Relaxed surfaces of Hf3MgN (Pm-3m)

Miller indices refer to the conventional cell with roughly a = 4.5 Å. A slab's termination, or an adsorbate's site, needn't be the most stable one. Unless it was free, the lattice is the bulk crystal's, which may come from another functional.

A (100) slab (9 Hf, 3 Mg and 3 N atoms), relaxed in r2SCAN with the first 5 atoms held:
15
Lattice="4.4533 0 0 0 4.4533 0 0 0 26.1332" pbc="T T F"
Mg 0 0 11.953
Hf 2.227 2.227 11.953
Hf 2.227 0 14.18
Hf 0 2.227 14.18
N 2.227 2.227 14.18
Mg 0 0 7.543
Hf 2.227 2.227 7.632
Hf 2.227 0 9.65
Hf 0 2.227 9.65
N 2.227 2.227 9.799
Mg 0 0 16.448
Hf 2.227 2.227 16.435
Hf 2.227 0 18.607
Hf 0 2.227 18.607
N 2.227 2.227 18.838

A (111) slab (36 Hf, 12 Mg and 12 N atoms), relaxed in r2SCAN:
60
Lattice="6.2979 0 0 0 10.9083 0 0 0 30.4266" pbc="T T F"
N 0 10.896 8.005
Hf 1.63 0.964 8.724
Hf 4.668 0.964 8.724
Mg 0 3.657 8.739
Hf 0 9 8.727
Hf 3.149 3.619 8.784
Hf 1.527 6.369 8.789
Hf 4.771 6.369 8.789
Mg 3.149 9.071 8.755
N 3.149 1.852 10.068
N 0 7.246 10.097
Mg 0 0.005 11.325
Hf 3.149 0 11.303
Hf 1.564 2.733 11.345
Hf 4.734 2.733 11.345
Mg 3.149 5.456 11.326
Hf 1.581 8.189 11.335
Hf 4.717 8.189 11.335
Hf 0 5.437 11.371
N 0 3.627 12.678
N 3.149 9.103 12.653
Hf 0 1.806 13.924
Mg 3.149 1.817 13.918
Hf 1.581 4.548 13.929
Hf 4.716 4.548 13.929
Mg 0 7.274 13.931
Hf 3.149 7.269 13.916
Hf 1.567 10.006 13.909
Hf 4.731 10.006 13.909
N 3.149 5.461 15.215
N 0 10.902 15.211
Hf 1.568 0.906 16.497
Hf 4.73 0.906 16.497
Mg 0 3.637 16.509
Hf 3.149 3.648 16.503
Hf 1.582 6.356 16.517
Hf 4.716 6.356 16.517
Hf 0 9.093 16.511
Mg 3.149 9.089 16.496
N 3.149 1.827 17.748
N 0 7.259 17.774
Hf 3.149 0.017 19.056
Hf 1.585 2.721 19.082
Hf 4.713 2.721 19.082
Mg 3.149 5.449 19.102
Hf 0 5.454 19.124
Hf 1.568 8.173 19.091
Hf 4.73 8.173 19.091
Mg 0 10.906 19.1
N 3.149 9.116 20.329
N 0 3.602 20.358
Hf 0 1.835 21.642
Hf 1.622 9.993 21.638
Hf 4.676 9.993 21.638
Mg 3.149 1.797 21.687
Hf 1.519 4.49 21.703
Hf 4.779 4.49 21.703
Mg 0 7.291 21.671
Hf 3.149 7.363 21.699
N 3.149 5.467 22.422

A (110) slab (30 Hf, 10 Mg and 10 N atoms), relaxed in r2SCAN:
50
Lattice="6.2979 0 0 0 8.9066 0 0 0 30.7448" pbc="T T F"
Hf 1.678 6.68 7.594
Hf 4.62 6.68 7.594
Hf 3.149 0.068 8.985
Hf 3.149 4.385 8.985
Mg 0 4.463 8.993
Mg 0 8.897 8.993
N 3.149 6.68 9.132
N 3.149 2.227 9.221
Hf 1.527 2.227 10.632
Hf 4.771 2.227 10.632
Hf 1.572 6.68 10.638
Hf 4.726 6.68 10.638
Hf 0 0.009 12.207
Mg 3.149 0 12.216
N 0 2.227 12.216
Hf 0 4.444 12.207
Mg 3.149 4.453 12.216
N 0 6.68 12.23
Hf 1.574 2.227 13.795
Hf 4.723 2.227 13.795
Hf 1.581 6.68 13.789
Hf 4.717 6.68 13.789
Mg 0 0 15.372
Hf 3.149 0 15.372
N 3.149 2.227 15.373
Mg 0 4.453 15.372
Hf 3.149 4.453 15.372
N 3.149 6.68 15.372
Hf 1.574 6.68 16.95
Hf 4.723 6.68 16.95
Hf 1.581 2.227 16.956
Hf 4.717 2.227 16.956
Mg 3.149 0 18.529
N 0 2.227 18.514
Hf 0 4.463 18.537
Mg 3.149 4.454 18.529
N 0 6.68 18.529
Hf 0 8.897 18.537
Hf 1.572 2.227 20.107
Hf 4.726 2.227 20.107
Hf 1.527 6.68 20.113
Hf 4.771 6.68 20.113
N 3.149 6.68 21.524
N 3.149 2.227 21.612
Mg 0 0.009 21.752
Mg 0 4.444 21.752
Hf 3.149 4.521 21.759
Hf 3.149 8.839 21.759
Hf 1.678 2.227 23.15
Hf 4.62 2.227 23.15

A (221) slab (42 Hf, 14 Mg and 14 N atoms), relaxed in r2SCAN:
70
Lattice="6.2979 0 0 0 18.8937 0 0 0 25.391" pbc="T T F"
Mg 3.149 17.965 7.502
Hf 0 18.103 7.519
Hf 1.616 15.373 8.204
Hf 4.682 15.373 8.204
N 0 1.052 8.39
Hf 1.463 5.841 8.426
Hf 4.835 5.841 8.426
N 3.149 10.679 8.719
Hf 3.149 12.721 8.838
Hf 0 3.172 8.872
Mg 3.149 3.262 8.915
Mg 0 12.64 8.854
Hf 1.536 9.84 9.619
Hf 4.762 9.84 9.619
N 3.149 14.773 9.662
Hf 1.621 0.613 9.762
Hf 4.677 0.613 9.762
N 0 5.157 9.841
Mg 0 16.84 10.405
Hf 3.149 16.859 10.453
Hf 0 7.28 10.63
Mg 3.149 7.282 10.56
Hf 1.571 14.198 11.123
Hf 4.727 14.198 11.123
N 3.149 0.037 11.242
N 0 9.429 11.154
Hf 1.573 4.671 11.277
Hf 4.725 4.671 11.277
Hf 0 11.542 11.803
Mg 3.149 11.547 11.826
Mg 0 2.092 11.999
Hf 3.149 2.098 12.027
N 0 13.631 12.618
Hf 1.574 8.922 12.696
Hf 4.723 8.922 12.696
Hf 1.574 18.369 12.696
Hf 4.723 18.369 12.696
N 3.149 4.213 12.773
Hf 0 15.746 13.364
Mg 3.149 15.752 13.392
Mg 0 6.298 13.565
Hf 3.149 6.302 13.588
Hf 1.576 13.173 14.114
Hf 4.722 13.173 14.114
N 0 17.807 14.149
N 3.149 8.416 14.237
Hf 1.578 3.646 14.268
Hf 4.72 3.646 14.268
Mg 0 10.562 14.831
Hf 3.149 10.564 14.761
Hf 0 0.985 14.938
Mg 3.149 1.004 14.986
N 3.149 12.687 15.55
Hf 1.528 17.231 15.629
Hf 4.77 17.231 15.629
N 0 3.071 15.729
Hf 1.613 8.004 15.772
Hf 4.685 8.004 15.772
Mg 3.149 5.204 16.537
Mg 0 14.582 16.476
Hf 3.149 14.672 16.519
Hf 0 5.124 16.553
N 0 7.165 16.672
Hf 1.686 12.003 16.965
Hf 4.612 12.003 16.965
N 3.149 16.792 17.001
Hf 1.533 2.471 17.187
Hf 4.765 2.471 17.187
Hf 3.149 18.634 17.872
Mg 0 18.773 17.889
